Relaxed structures: Ca2Y2CAs2

One point defect at a time was put into Ca2Y2CAs2: C vacancy; Ca-on-Y antisite (3-fold site); H interstitial. The perfect cell has 28 atoms. Its lattice was held, and the atoms relaxed.

A neutral C vacancy in Ca2Y2CAs2 (P-6m2), 28-atom cell, relaxed in PBEsol (VASP):
{"group": "P-6m2", "cell": {"a": 8.322, "c": 11.755}, "sites": [["As", "2h", "1/3", "2/3", 0.3523], ["As", "6n", 0.3342, 0.1671, 0.354], ["C", "3j", 0.0006, 0.5003, 0], ["Ca", "2g", 0, 0, 0.2222], ["Ca", "6n", 0.0008, 0.5004, 0.2165], ["Y", "1b", 0, 0, 0.5], ["Y", "1c", "1/3", "2/3", 0], ["Y", "3j", 0.3569, 0.1785, 0], ["Y", "3k", 0.0008, 0.5004, 0.5]]}

A neutral Ca-on-Y antisite (3-fold site) in Ca2Y2CAs2 (P-6m2), 28-atom cell, relaxed in PBEsol (VASP):
{"group": "P-6m2", "cell": {"a": 8.322, "c": 11.755}, "sites": [["As", "2g", 0, 0, 0.3512], ["As", "6n", 0.0001, 0.5, 0.3519], ["C", "1e", "2/3", "1/3", 0], ["C", "3j", 0.1738, 0.3476, 0], ["Ca", "1a", 0, 0, 0], ["Ca", "2i", "2/3", "1/3", 0.2164], ["Ca", "6n", 0.1664, 0.3329, 0.2146], ["Y", "1f", "2/3", "1/3", 0.5], ["Y", "3j", 0.0011, 0.5006, 0], ["Y", "3k", 0.1658, 0.3316, 0.5]]}

A neutral H interstitial in Ca2Y2CAs2 (P-6m2), 28-atom cell, relaxed in PBEsol (VASP):
29
Lattice="8.3222 0 0 -4.1611 7.2072 0 0 0 11.7549" pbc="T T T"
C 6.213 1.297 0.036
C 0.024 4.803 0.007
C 4.08 4.802 0.006
Y -2.109 5.943 0.043
Y 2.052 6.073 0.001
H 6.212 2.429 0.23
Ca 2.056 1.147 2.539
Ca 0.017 4.779 2.529
Ca 4.087 4.775 2.527
Ca 6.211 1.232 2.581
As -2.11 5.954 4.117
As -0.007 2.386 4.161
As 4.113 2.387 4.166
As 2.053 6.028 4.157
Y 2.053 1.168 5.876
Y 6.213 1.211 5.89
Y -0.022 4.792 5.872
Y 4.127 4.791 5.874
As 0 2.397 7.629
As 4.104 2.396 7.638
As -2.108 5.946 7.584
As 2.051 6.034 7.607
Ca 2.047 1.095 9.201
Ca 6.216 1.24 9.184
Ca -0.003 4.815 9.226
Ca 4.108 4.82 9.225
Y 0.122 2.411 11.708
Y 3.982 2.411 11.694
C 2.052 1.116 11.751
